Relaxed point defects in Ba6Lu2Al4O15 (P2/c)

Each is one defect in a periodic cell, named by the atoms that it adds and removes. Nearby atoms may have rearranged, and its site needn't be the most stable one. Unless it was free, the lattice is the bulk crystal's, which may come from another functional.

One O vacancy (Al16Ba24Lu8O59, charge +2), relaxed in r2SCAN:
107
Lattice="7.7887 -5.8698 -0.0074 7.7887 5.8698 -0.0074 -0.5234 0 18.2741" pbc="T T T"
O 1.802 -0.01 0.017
O 9.593 -0.006 0
O 13.685 -0.017 0.03
O 5.857 -2.846 0.083
O 5.859 3.025 0.098
Al 9.624 -4.407 1.009
Al 9.619 1.455 0.997
Ba 3.737 -1.461 1.289
Ba 11.504 -1.458 1.485
Ba 7.789 4.37 1.521
Ba 7.822 -1.459 1.581
Lu 5.76 1.452 1.606
Lu 13.562 1.478 1.609
O 11.265 1.524 1.69
O 3.455 1.484 1.764
O 8.09 -4.396 1.914
O 8.092 1.51 1.906
O 5.646 -0.225 3.034
O 13.469 -0.134 3.112
O 5.77 2.819 3.307
O 5.65 -2.999 3.382
O 9.715 -1.078 3.422
O 3.197 -1.516 3.979
Al 5.081 -1.507 4.106
Al 5.855 4.334 4.148
Ba 11.436 1.355 4.443
Ba 7.659 -4.383 4.561
Ba 7.66 1.033 4.56
O 7.658 4.462 4.561
Ba 3.875 1.354 4.676
Al 10.234 -1.506 5.013
Al 9.461 4.334 4.973
O 12.119 -1.516 5.14
O 9.665 -2.998 5.738
O 5.6 -1.08 5.697
O 9.545 2.82 5.815
O 1.847 -0.133 6.007
O 9.67 -0.224 6.088
O 7.226 -4.397 7.207
O 7.224 1.509 7.214
O 4.051 1.525 7.43
O 11.862 1.484 7.356
Ba 7.496 -1.459 7.539
Lu 1.755 1.476 7.512
Lu 9.557 1.453 7.515
Ba 3.809 -1.459 7.635
Ba 7.531 4.37 7.602
Ba 11.579 -1.46 7.83
Al 5.692 -4.407 8.112
Al 5.698 1.455 8.123
O 9.46 -2.847 9.037
O 9.458 3.024 9.024
O 1.633 -0.017 9.091
O 5.723 -0.006 9.12
O 9.433 -0.006 9.142
O 13.514 -0.01 9.104
O 5.733 -3.001 9.194
O 5.749 2.877 9.202
Al 9.475 -1.456 10.171
Al 1.707 -1.449 10.15
Ba 3.634 1.49 10.644
Ba 11.421 1.511 10.649
Ba 7.739 -4.415 10.794
O 3.348 -1.463 10.794
Lu 5.599 -1.464 10.76
O 11.14 -1.478 10.785
Ba 7.743 1.449 10.797
Lu 5.614 4.406 10.79
O 7.935 -1.543 11.044
O 7.946 4.346 11.019
O 5.569 0.217 12.176
O 13.359 0.22 12.173
O 5.331 -2.834 12.488
O 5.339 3.037 12.495
O 9.859 1.048 12.572
O 2.067 1.053 12.573
Al 5.685 1.541 13.349
Al 5.684 -4.322 13.352
O 7.397 -4.165 13.697
Ba 7.398 -1.35 13.697
Ba 3.502 -1.09 13.695
Ba 11.288 -1.091 13.698
O 7.397 1.702 13.697
Ba 7.398 4.522 13.696
Al 9.11 -4.322 14.042
Al 9.109 1.541 14.046
O 4.935 1.048 14.823
O 12.726 1.052 14.821
O 9.462 -2.834 14.907
O 9.454 3.037 14.9
O 1.434 0.221 15.222
O 9.224 0.218 15.22
O 6.858 -1.543 16.35
O 6.847 4.345 16.377
Ba 7.054 -4.414 16.6
O 3.653 -1.477 16.609
Lu 9.194 -1.465 16.635
O 11.445 -1.463 16.601
Ba 7.051 1.449 16.598
Lu 9.179 4.407 16.604
Ba 3.372 1.511 16.746
Ba 11.159 1.49 16.751
Al 5.318 -1.456 17.224
Al 13.085 -1.449 17.245
O 9.061 -3.001 18.2
O 9.045 2.877 18.192
O 5.36 -0.006 18.253

One O vacancy (Al16Ba24Lu8O59, charge +1, atomic moments summing to 0.3 μB), loosely relaxed in r2SCAN:
107
Lattice="7.7887 -5.8698 -0.0074 7.7887 5.8698 -0.0074 -0.5234 0 18.2741" pbc="T T T"
O 1.798 -0.011 0.015
O 9.6 -0.004 -0.002
O 13.652 -0.013 0.018
O 5.812 -2.857 0.072
O 5.823 3.011 0.077
Al 9.607 -4.411 1.01
Al 9.606 1.454 1.005
Ba 3.708 -1.465 1.374
Ba 7.775 -1.468 1.567
Ba 11.484 -1.46 1.556
Lu 5.753 1.459 1.61
Lu 13.548 1.473 1.617
Ba 7.743 4.37 1.57
O 11.243 1.523 1.72
O 3.434 1.485 1.771
O 8.052 -4.384 1.87
O 8.054 1.506 1.863
O 5.674 -0.199 3.054
O 13.455 -0.142 3.117
O 5.747 2.858 3.278
O 5.723 -2.984 3.361
O 9.571 -1.078 3.398
O 3.372 -1.553 4.118
Al 5.198 -1.503 4.144
Al 5.813 4.341 4.216
Ba 11.474 1.373 4.483
Ba 7.655 -4.458 4.561
Ba 7.656 1.117 4.558
Ba 3.849 1.37 4.636
O 7.655 4.43 4.564
Al 9.501 4.34 4.902
O 11.947 -1.558 5.006
Al 10.121 -1.503 4.978
O 5.747 -1.083 5.725
O 9.594 -2.985 5.758
O 9.571 2.86 5.846
O 1.859 -0.139 5.998
O 9.644 -0.199 6.068
O 7.266 -4.384 7.253
O 7.261 1.508 7.254
O 4.074 1.525 7.399
O 11.881 1.485 7.35
Lu 1.768 1.472 7.503
Lu 9.563 1.459 7.513
Ba 3.833 -1.46 7.563
Ba 7.539 -1.468 7.555
Ba 7.574 4.37 7.551
Ba 11.608 -1.464 7.749
Al 5.709 -4.411 8.111
Al 5.71 1.455 8.115
O 9.505 -2.858 9.048
O 9.492 3.01 9.046
O 1.665 -0.015 9.099
O 5.716 -0.002 9.123
O 9.465 -0.008 9.142
O 13.518 -0.01 9.106
O 5.73 -3.011 9.207
O 5.746 2.872 9.203
Al 1.725 -1.452 10.148
Al 9.505 -1.459 10.166
Ba 3.635 1.491 10.632
Ba 11.422 1.505 10.638
Ba 7.759 -4.416 10.779
O 3.356 -1.461 10.82
Lu 5.596 -1.464 10.752
O 11.157 -1.472 10.804
Ba 7.757 1.448 10.783
Lu 5.621 4.404 10.772
O 7.954 -1.543 11.036
O 7.962 4.346 11.022
O 5.576 0.215 12.176
O 13.369 0.219 12.17
O 5.339 -2.831 12.49
O 5.347 3.039 12.493
O 2.075 1.06 12.58
O 9.864 1.053 12.576
Al 5.685 -4.322 13.348
Al 5.686 1.542 13.346
O 7.397 -4.167 13.696
Ba 7.397 -1.351 13.698
Ba 3.499 -1.092 13.701
Ba 11.292 -1.092 13.694
O 7.396 1.698 13.697
Ba 7.397 4.518 13.697
Al 9.108 -4.322 14.046
Al 9.107 1.542 14.048
O 4.929 1.053 14.818
O 12.719 1.059 14.814
O 9.454 -2.831 14.904
O 9.446 3.039 14.901
O 1.423 0.22 15.225
O 9.217 0.216 15.219
O 6.839 -1.542 16.36
O 6.831 4.344 16.373
Ba 7.034 -4.415 16.614
O 3.636 -1.471 16.591
Lu 9.197 -1.465 16.642
O 11.437 -1.462 16.574
Ba 7.037 1.447 16.612
Lu 9.172 4.404 16.622
Ba 3.37 1.504 16.756
Ba 11.158 1.491 16.762
Al 5.288 -1.458 17.229
Al 13.068 -1.452 17.246
O 9.062 -3.011 18.188
O 9.048 2.871 18.191
O 5.328 -0.007 18.253

One Ba vacancy (Al16Ba23Lu8O60, charge -2), loosely relaxed in r2SCAN:
107
Lattice="7.7887 -5.8698 -0.0074 7.7887 5.8698 -0.0074 -0.5234 0 18.2741" pbc="T T T"
O 1.822 -0.023 0.031
O 9.611 -0.012 0.002
O 13.759 0.007 -0.014
O 5.965 -2.845 0.099
O 5.964 3.022 0.095
Al 9.676 -4.418 1.001
Al 9.678 1.448 1.004
Ba 3.841 -1.494 1.461
Ba 11.63 -1.497 1.451
Lu 5.821 -4.404 1.619
Ba 7.969 -1.454 1.643
O 3.555 1.481 1.632
Lu 5.821 1.463 1.62
O 11.342 1.471 1.635
Ba 7.971 4.41 1.643
O 8.156 -4.331 1.927
O 8.16 1.527 1.936
O 5.791 -0.235 3.016
O 13.582 -0.238 3.008
O 5.567 -3.049 3.362
O 2.322 -1.07 3.425
O 10.115 -1.081 3.423
O 5.57 2.815 3.358
Al 5.925 -1.548 4.202
Al 5.931 4.314 4.197
O 7.645 -1.692 4.529
O 7.649 4.163 4.523
Ba 7.638 -4.532 4.588
Ba 3.743 1.086 4.607
Ba 11.55 1.071 4.583
Ba 7.627 1.333 4.607
Al 9.361 -1.564 4.902
Al 9.361 4.319 4.898
O 9.692 -3.075 5.721
O 12.982 -1.052 5.655
O 5.193 -1.026 5.666
O 9.708 2.81 5.718
O 1.688 -0.21 6.05
O 9.494 -0.227 6.054
O 7.135 -4.343 7.189
O 7.141 1.537 7.23
O 3.964 1.48 7.418
O 11.768 1.475 7.387
Ba 7.34 -1.46 7.538
Lu 9.53 1.464 7.503
Ba 7.345 4.431 7.539
Lu 9.435 -4.404 7.559
Ba 3.674 -1.483 7.671
Ba 11.473 -1.5 7.66
Al 5.624 -4.408 8.14
Al 5.593 1.459 8.133
O 9.401 -2.767 8.936
O 1.637 -0.074 9.048
O 9.388 3.003 9.01
O 5.571 -2.938 9.123
O 5.655 0.003 9.136
O 9.415 0.027 9.11
O 13.366 -0.04 9.065
O 5.643 2.864 9.22
Al 9.411 -1.445 10.124
Al 9.414 4.41 10.136
Ba 11.412 1.503 10.633
Ba 7.683 1.441 10.745
Ba 3.405 1.497 10.66
O 3.264 -1.503 10.842
Lu 5.6 -1.502 10.753
O 11.042 -1.497 10.838
Lu 5.596 4.443 10.751
O 7.868 -1.369 10.986
O 7.88 4.214 11.006
O 5.538 0.209 12.199
O 13.282 0.169 12.233
O 5.365 -2.804 12.523
O 5.354 3.061 12.514
O 9.881 1.044 12.586
O 2.303 0.964 12.789
Al 5.758 -4.323 13.302
Al 5.686 1.552 13.345
Ba 7.478 -1.394 13.596
Ba 7.493 4.577 13.583
Ba 3.578 -1.115 13.729
Ba 11.337 -1.077 13.674
O 7.414 1.691 13.689
O 7.444 -4.215 13.778
Al 9.124 1.544 14.043
Al 9.161 -4.341 14.089
O 12.746 1.149 14.802
O 9.49 -2.824 14.922
O 4.997 1.087 14.868
O 9.476 3.031 14.918
O 9.262 0.229 15.232
O 1.464 0.241 15.323
O 6.899 -1.528 16.33
O 6.895 4.337 16.328
Ba 7.079 -4.413 16.576
O 3.715 -1.478 16.646
Lu 9.228 -1.464 16.63
O 11.504 -1.468 16.631
Ba 7.089 1.457 16.576
Lu 9.219 4.402 16.639
Ba 3.422 1.497 16.787
Ba 11.215 1.5 16.76
Al 5.384 -1.45 17.259
Al 5.381 4.419 17.257
O 9.096 -3.015 18.176
O 9.095 2.853 18.187
O 5.451 0.01 18.265

One Ba vacancy (Al16Ba23Lu8O60, charge -1, atomic moments summing to 0.9 μB), loosely relaxed in r2SCAN:
107
Lattice="7.7887 -5.8698 -0.0074 7.7887 5.8698 -0.0074 -0.5234 0 18.2741" pbc="T T T"
O 1.822 -0.022 0.026
O 9.61 -0.012 0.001
O 5.968 -2.847 0.096
O 5.963 3.02 0.089
Al 9.675 -4.42 1.003
Al 9.677 1.447 1.004
Ba 3.839 -1.498 1.465
Ba 11.626 -1.499 1.455
Lu 5.822 -4.405 1.617
Ba 7.974 -1.455 1.646
O 3.555 1.479 1.631
Lu 5.824 1.465 1.621
O 11.343 1.47 1.633
Ba 7.975 4.408 1.645
O 8.155 -4.332 1.927
O 8.16 1.528 1.936
O 5.793 -0.232 3.013
O 13.582 -0.236 3.005
O 5.566 -3.046 3.362
O 2.325 -1.067 3.429
O 10.116 -1.077 3.428
O 5.566 2.82 3.36
Al 5.925 -1.543 4.199
Al 5.93 4.319 4.196
O 7.644 -1.695 4.533
Ba 11.533 1.076 4.544
O 7.648 4.159 4.527
Ba 7.631 -4.531 4.579
Ba 3.73 1.091 4.568
Ba 7.619 1.338 4.596
Al 9.359 -1.561 4.903
Al 9.358 4.322 4.898
O 9.693 -3.069 5.732
O 5.205 -1.004 5.666
O 12.996 -1.03 5.658
O 9.709 2.82 5.733
O 1.684 -0.206 6.053
O 9.49 -0.224 6.06
O 7.142 -4.339 7.207
O 7.149 1.537 7.253
O 3.966 1.486 7.421
O 11.772 1.481 7.39
Ba 7.334 -1.457 7.522
Lu 9.527 1.467 7.499
Ba 7.339 4.437 7.524
Lu 9.44 -4.402 7.551
Ba 3.674 -1.481 7.639
Ba 11.475 -1.5 7.635
Al 5.626 -4.412 8.142
Al 5.593 1.458 8.136
O 9.409 -2.769 8.942
O 9.397 3.003 9.022
O 5.557 -2.942 9.124
O 1.651 -0.071 9.055
O 5.643 0.003 9.139
O 9.425 0.027 9.118
O 13.356 -0.041 9.064
O 5.637 2.86 9.226
Al 9.413 -1.446 10.123
Al 9.409 4.413 10.134
Ba 3.421 1.504 10.631
Ba 11.411 1.495 10.645
Ba 7.683 1.444 10.747
Lu 5.599 -1.505 10.755
O 11.038 -1.507 10.847
Lu 5.597 4.446 10.753
O 3.253 -1.501 10.86
O 7.861 -1.375 10.969
O 7.879 4.221 11.004
O 5.53 0.203 12.19
O 13.273 0.163 12.233
O 5.368 -2.805 12.518
O 5.348 3.054 12.502
O 9.865 1.029 12.589
O 2.354 0.989 12.82
Al 5.769 -4.326 13.286
Al 5.679 1.547 13.333
Ba 7.484 -1.39 13.6
Ba 7.477 4.559 13.595
O 7.46 -4.239 13.744
Ba 11.345 -1.078 13.699
O 7.403 1.677 13.696
Ba 3.602 -1.154 13.77
Al 9.116 1.54 14.05
Al 9.166 -4.34 14.109
O 12.767 1.166 14.796
O 9.483 -2.82 14.922
O 4.974 1.088 14.851
O 9.47 3.034 14.91
O 9.261 0.227 15.236
O 1.47 0.234 15.319
O 6.895 -1.525 16.317
O 6.894 4.336 16.318
Ba 7.078 -4.414 16.603
O 3.718 -1.479 16.636
Lu 9.228 -1.462 16.64
O 11.508 -1.466 16.619
Ba 7.085 1.455 16.597
Lu 9.218 4.398 16.647
Ba 3.424 1.498 16.811
Ba 11.217 1.498 16.771
Al 5.385 -1.451 17.259
Al 5.383 4.418 17.255
O 9.094 -3.021 18.17
O 9.094 2.845 18.178
O 5.449 0.01 18.263
O 13.235 0.006 18.257

One Lu vacancy (Al16Ba24Lu7O60, charge -3), relaxed in r2SCAN:
107
Lattice="7.7887 -5.8698 -0.0074 7.7887 5.8698 -0.0074 -0.5234 0 18.2741" pbc="T T T"
O 5.952 -0.018 0.007
O 9.613 -0.007 -0.008
O 13.746 -0.019 0.006
O 5.974 -2.893 0.055
O 5.905 2.981 0.068
Al 1.898 1.449 1.001
Al 9.696 1.45 1.012
Ba 3.886 -1.531 1.478
O 11.398 1.502 1.526
Ba 7.929 -1.442 1.629
Ba 11.622 -1.445 1.598
O 3.552 1.473 1.626
Lu 5.856 -4.424 1.673
Lu 5.796 1.468 1.656
Ba 7.954 4.392 1.662
O 8.12 1.565 1.836
O 8.171 -4.348 1.9
O 5.814 -0.214 3.073
O 13.602 -0.216 3.079
O 5.647 -3.009 3.286
O 2.291 -1.266 3.316
O 9.954 -0.597 3.303
O 5.574 2.861 3.32
Al 5.982 -1.571 4.218
Al 5.958 4.311 4.246
O 7.705 -1.648 4.538
Ba 7.772 1.331 4.544
O 7.672 4.1 4.53
Ba 7.966 -4.473 4.691
Ba 3.829 1.014 4.742
Al 9.446 -1.388 4.76
Ba 11.863 1.231 4.923
Al 9.406 4.219 4.852
O 10.026 -2.93 5.248
O 5.172 -1.284 5.696
O 12.991 -1.136 5.719
O 9.767 2.737 5.72
O 1.786 -0.312 5.949
O 9.548 -0.252 6.111
O 6.605 -4.285 6.83
O 7.273 1.536 7.194
O 4.287 1.431 7.28
Ba 11.295 -1.933 7.484
Ba 7.389 -1.677 7.468
Ba 7.436 4.652 7.47
Lu 9.452 1.436 7.556
Ba 3.535 -1.23 7.667
O 11.605 1.496 7.659
Al 5.792 1.444 8.114
Al 13.273 1.466 8.132
O 9.33 2.984 9.107
O 9.302 -2.825 9.177
O 5.779 -0.012 9.154
O 9.311 0.036 9.222
O 13.521 0.035 9.166
O 5.71 -3.033 9.274
O 1.504 -0.06 9.272
O 5.712 2.825 9.264
Al 9.398 -1.425 10.203
Al 9.388 4.365 10.216
Ba 3.448 1.461 10.391
Ba 11.341 1.489 10.586
Ba 7.733 -4.413 10.657
Lu 13.313 -1.471 10.737
Lu 5.566 -1.459 10.761
Ba 7.674 1.457 10.801
O 3.286 -1.526 10.855
O 11.071 -1.438 10.858
O 7.878 -1.463 11.166
O 7.884 4.254 11.177
O 5.488 0.236 12.194
O 13.307 0.225 12.193
O 5.323 -2.793 12.565
O 2.12 1.101 12.582
O 9.85 1.075 12.607
O 5.309 3.09 12.568
Al 5.683 -4.317 13.351
Al 5.63 1.56 13.355
Ba 3.46 -1.058 13.636
Ba 11.253 -1.066 13.65
O 7.402 -4.187 13.714
Ba 7.354 -1.33 13.718
O 7.359 1.67 13.735
Ba 7.342 4.542 13.707
Al 9.124 -4.311 14.035
Al 9.084 1.557 14.066
O 4.919 1.052 14.849
O 12.75 1.052 14.838
O 9.457 -2.818 14.903
O 9.44 3.059 14.896
O 1.468 0.232 15.223
O 9.242 0.241 15.246
O 6.901 -1.524 16.363
O 6.885 4.329 16.374
Ba 7.09 -4.424 16.629
O 3.712 -1.492 16.618
Lu 9.239 -1.461 16.643
O 11.492 -1.472 16.606
Lu 9.23 4.401 16.634
Ba 7.085 1.454 16.663
Ba 3.414 1.49 16.805
Ba 11.217 1.483 16.811
Al 5.369 -1.47 17.262
Al 5.351 4.403 17.28
O 9.105 2.846 18.148
O 9.103 -3.013 18.168
O 1.303 0.002 18.249

One Lu vacancy (Al16Ba24Lu7O60, charge -2, atomic moments summing to 0.9 μB), loosely relaxed in r2SCAN:
107
Lattice="7.7887 -5.8698 -0.0074 7.7887 5.8698 -0.0074 -0.5234 0 18.2741" pbc="T T T"
O 5.959 -0.022 0.013
O 9.609 -0.007 -0.002
O 13.748 -0.023 0.016
O 5.978 -2.889 0.062
O 5.911 2.987 0.074
Al 1.894 1.448 1.009
Al 9.691 1.451 1.016
Ba 3.878 -1.532 1.467
Ba 11.616 -1.45 1.577
Ba 7.938 -1.444 1.621
O 3.545 1.469 1.643
Lu 5.788 1.47 1.647
O 11.387 1.502 1.551
Lu 5.847 -4.424 1.669
Ba 7.956 4.398 1.653
O 8.117 1.569 1.847
O 8.163 -4.348 1.908
O 5.823 -0.214 3.076
O 13.588 -0.213 3.098
O 5.644 -3.011 3.296
O 2.295 -1.241 3.339
O 9.96 -0.597 3.321
O 5.57 2.854 3.331
Al 5.985 -1.57 4.217
Al 5.958 4.304 4.24
Ba 7.765 1.331 4.532
O 7.705 -1.657 4.557
O 7.666 4.109 4.55
Ba 7.965 -4.471 4.669
Ba 3.815 1.005 4.68
Al 9.444 -1.39 4.768
Ba 11.839 1.245 4.884
Al 9.398 4.228 4.864
O 10.042 -2.923 5.27
O 5.183 -1.27 5.704
O 12.989 -1.146 5.728
O 9.762 2.746 5.727
O 1.781 -0.304 5.97
O 9.551 -0.253 6.116
O 6.619 -4.303 6.827
O 4.298 1.437 7.244
O 7.271 1.524 7.195
Ba 7.364 -1.651 7.442
Ba 11.291 -1.908 7.488
Ba 7.43 4.654 7.471
Lu 9.463 1.438 7.553
O 11.615 1.496 7.634
Ba 3.542 -1.256 7.659
Al 5.793 1.444 8.116
Al 13.277 1.463 8.128
O 5.757 -0.012 9.144
O 9.328 2.998 9.094
O 9.302 -2.826 9.187
O 9.314 0.041 9.221
O 13.529 0.038 9.163
O 5.722 -3.034 9.259
O 1.508 -0.038 9.283
O 5.701 2.825 9.251
Al 9.405 -1.406 10.21
Al 9.389 4.368 10.213
Ba 3.485 1.472 10.46
Ba 11.346 1.493 10.594
Ba 7.717 -4.422 10.685
Lu 13.313 -1.469 10.733
O 3.283 -1.516 10.84
Lu 5.553 -1.466 10.757
O 11.07 -1.448 10.847
Ba 7.672 1.46 10.809
O 7.874 -1.492 11.134
O 7.876 4.265 11.152
O 5.496 0.232 12.181
O 13.309 0.224 12.182
O 5.319 -2.8 12.546
O 5.312 3.077 12.546
O 2.112 1.09 12.581
O 9.838 1.052 12.592
Al 5.683 -4.317 13.347
Al 5.637 1.555 13.351
O 7.403 -4.183 13.696
Ba 7.363 -1.334 13.727
Ba 3.47 -1.065 13.674
Ba 11.269 -1.072 13.683
O 7.364 1.671 13.72
Ba 7.348 4.54 13.722
Al 9.121 -4.314 14.036
Al 9.088 1.551 14.06
O 4.918 1.048 14.838
O 12.745 1.051 14.828
O 9.457 -2.819 14.899
O 9.443 3.055 14.887
O 1.464 0.231 15.224
O 9.243 0.237 15.241
O 6.905 -1.527 16.358
O 6.891 4.327 16.374
Ba 7.086 -4.429 16.633
O 3.719 -1.491 16.613
O 11.499 -1.468 16.601
Lu 9.238 4.4 16.639
Lu 9.246 -1.464 16.65
Ba 7.084 1.452 16.665
Ba 3.418 1.493 16.817
Ba 11.216 1.486 16.825
Al 5.374 -1.47 17.262
Al 5.357 4.404 17.28
O 9.097 -3.016 18.174
O 9.1 2.848 18.157
O 1.301 0.002 18.256

One Al vacancy (Al15Ba24Lu8O60, charge -3), loosely relaxed in r2SCAN:
107
Lattice="7.7887 -5.8698 -0.0074 7.7887 5.8698 -0.0074 -0.5234 0 18.2741" pbc="T T T"
O 1.862 0.009 0.034
O 5.991 0.045 0.023
O 13.822 0.054 0.016
O 9.645 2.882 -0.009
O 9.633 0.033 0.097
O 5.992 3.083 0.146
O 5.99 -2.781 0.177
Al 9.698 -4.388 1.002
Al 9.703 1.49 1.074
Ba 3.855 -1.461 1.448
Ba 11.651 -1.458 1.452
Lu 5.885 -4.373 1.618
Ba 7.977 -1.426 1.65
Lu 5.804 1.499 1.618
Ba 7.988 4.443 1.637
O 3.558 1.501 1.7
O 11.377 1.508 1.703
O 8.202 -4.322 1.98
O 8.176 1.566 2
O 13.6 -0.21 3.049
O 5.792 -0.207 3.06
O 5.605 -3.047 3.418
O 5.567 2.826 3.414
O 2.358 -1.106 3.466
O 10.139 -1.031 3.453
Al 5.94 -1.532 4.231
Al 5.934 4.335 4.232
Ba 7.64 -4.533 4.585
O 7.665 -1.659 4.566
Ba 3.744 1.059 4.564
Ba 11.545 1.107 4.557
Ba 7.628 1.36 4.598
O 7.654 4.184 4.559
Al 9.381 -1.525 4.92
Al 9.363 4.315 4.928
O 9.724 -3.036 5.744
O 5.214 -1.04 5.716
O 12.975 -1.023 5.69
O 9.702 2.821 5.781
O 1.712 -0.211 6.069
O 9.507 -0.205 6.096
O 7.141 -4.367 7.186
O 7.138 1.549 7.234
O 3.948 1.442 7.436
Lu 9.479 -4.413 7.503
Ba 7.336 -1.452 7.5
O 11.749 1.495 7.457
Ba 11.464 -1.495 7.648
Lu 9.485 1.494 7.552
Ba 3.631 -1.495 7.735
Ba 7.396 4.4 7.667
Al 13.408 1.45 8.104
Al 5.59 1.451 8.116
O 9.348 -2.859 9.001
O 1.541 -0.007 9.085
O 5.707 0.014 9.134
O 9.349 -0.015 9.124
O 13.411 -0.003 9.118
O 9.361 3.016 9.1
O 5.743 -3.009 9.174
O 5.551 2.858 9.182
Al 9.397 -1.478 10.127
Al 1.65 -1.291 10.377
O 3.456 -1.573 10.482
Ba 11.356 1.534 10.604
Ba 3.531 1.416 10.705
Ba 7.643 -4.454 10.807
O 11.003 -1.566 10.823
Lu 5.579 -1.477 10.759
Lu 13.266 -1.503 10.773
Ba 7.687 1.491 10.771
O 7.677 4.208 10.825
O 7.888 -1.574 11.031
O 1.787 -0.175 11.88
O 13.212 0.197 12.142
O 5.532 0.216 12.185
O 5.203 -2.839 12.442
O 5.22 2.988 12.475
O 9.866 1.021 12.578
Al 5.613 -4.323 13.291
Al 5.734 1.556 13.339
O 7.324 -4.18 13.521
Ba 7.676 4.793 13.541
O 7.438 1.772 13.631
Ba 7.568 -1.563 13.682
Ba 3.527 -1.066 13.782
Ba 11.323 -1.104 13.816
Al 9.13 1.56 14.047
O 5.005 1.095 14.829
O 12.693 1.102 14.798
O 9.54 3.022 14.915
O 9.479 -2.656 15.05
O 1.568 0.076 15.292
O 9.238 0.299 15.278
Ba 7.339 -4.371 16.22
O 6.914 4.34 16.333
O 6.903 -1.467 16.361
Ba 7.07 1.505 16.587
Ba 3.268 1.571 16.563
Lu 9.238 4.386 16.634
O 3.755 -1.514 16.672
Lu 9.219 -1.391 16.673
O 11.544 -1.382 16.678
Ba 11.265 1.53 16.801
Al 5.404 -1.424 17.295
Al 13.212 -1.395 17.275
O 9.123 -2.953 18.238

One Al vacancy (Al15Ba24Lu8O60, charge -2, atomic moments summing to 0.9 μB), relaxed in r2SCAN:
107
Lattice="7.7887 -5.8698 -0.0074 7.7887 5.8698 -0.0074 -0.5234 0 18.2741" pbc="T T T"
O 1.852 0.014 0.018
O 6.003 0.027 0.031
O 13.835 0.04 0.017
O 9.646 2.882 -0.009
O 9.628 0.037 0.096
O 5.998 3.075 0.133
O 6.002 -2.793 0.17
Al 9.694 -4.39 1.001
Al 9.705 1.491 1.077
Ba 3.859 -1.467 1.449
Ba 11.649 -1.456 1.452
Lu 5.892 -4.381 1.613
Lu 5.808 1.496 1.612
Ba 7.989 4.441 1.643
Ba 7.985 -1.427 1.656
O 3.558 1.496 1.692
O 11.38 1.505 1.702
O 8.208 -4.326 1.992
O 8.179 1.568 2.005
O 5.788 -0.193 3.072
O 13.595 -0.201 3.06
O 5.605 -3.037 3.41
O 5.562 2.836 3.41
O 2.357 -1.099 3.473
O 10.136 -1.029 3.465
Al 5.932 -1.524 4.232
Al 5.927 4.343 4.233
Ba 3.727 1.08 4.541
Ba 11.533 1.117 4.54
Ba 7.627 -4.517 4.586
O 7.653 -1.652 4.584
Ba 7.622 1.368 4.589
O 7.645 4.188 4.574
Al 9.371 -1.514 4.929
Al 9.357 4.325 4.93
O 5.2 -1.041 5.721
O 12.987 -1.018 5.706
O 9.716 -3.018 5.768
O 9.697 2.843 5.802
O 1.7 -0.203 6.079
O 9.494 -0.194 6.108
O 7.121 -4.332 7.221
O 7.133 1.563 7.248
Lu 9.468 -4.405 7.496
Ba 7.323 -1.441 7.487
O 3.932 1.449 7.457
Lu 9.476 1.5 7.543
O 11.724 1.515 7.46
Ba 11.447 -1.484 7.636
Ba 7.349 4.42 7.594
Ba 3.634 -1.469 7.699
Al 5.582 1.459 8.117
Al 13.372 1.466 8.108
O 9.336 -2.863 9.017
O 1.509 -0.004 9.089
O 5.682 0.019 9.136
O 9.344 -0.004 9.127
O 13.395 0.009 9.118
O 9.367 3.035 9.12
O 5.676 -3.002 9.212
O 5.547 2.854 9.201
Al 9.389 -1.469 10.121
Al 1.578 -1.351 10.282
O 3.392 -1.492 10.569
Ba 11.339 1.502 10.637
Ba 7.604 -4.441 10.728
Ba 3.556 1.468 10.665
O 10.991 -1.564 10.827
Lu 5.616 -1.451 10.779
Lu 13.254 -1.492 10.776
Ba 7.68 1.493 10.785
O 7.666 4.259 10.851
O 7.862 -1.559 11.001
O 1.972 -0.374 11.861
O 13.206 0.199 12.128
O 5.518 0.229 12.175
O 5.24 -2.847 12.416
O 5.224 2.984 12.465
O 9.846 1.003 12.578
Al 5.673 -4.328 13.265
Al 5.729 1.554 13.345
O 7.403 -4.238 13.413
O 7.436 1.778 13.63
Ba 7.664 4.732 13.594
Ba 7.618 -1.589 13.673
Ba 11.361 -1.103 13.839
Ba 3.645 -1.142 13.925
Al 9.125 1.546 14.054
O 5.006 1.094 14.835
O 12.76 1.157 14.793
O 9.545 3.006 14.92
O 9.481 -2.669 15.059
O 1.583 0.042 15.245
O 9.251 0.282 15.271
Ba 7.363 -4.382 16.208
O 6.895 -1.476 16.329
O 6.908 4.335 16.303
Ba 7.075 1.489 16.602
Ba 3.263 1.568 16.565
Lu 9.236 4.384 16.643
O 3.761 -1.522 16.675
Lu 9.22 -1.391 16.688
O 11.548 -1.371 16.669
Ba 11.28 1.52 16.813
Al 5.415 -1.436 17.297
Al 13.217 -1.402 17.269
O 9.118 -2.957 18.235
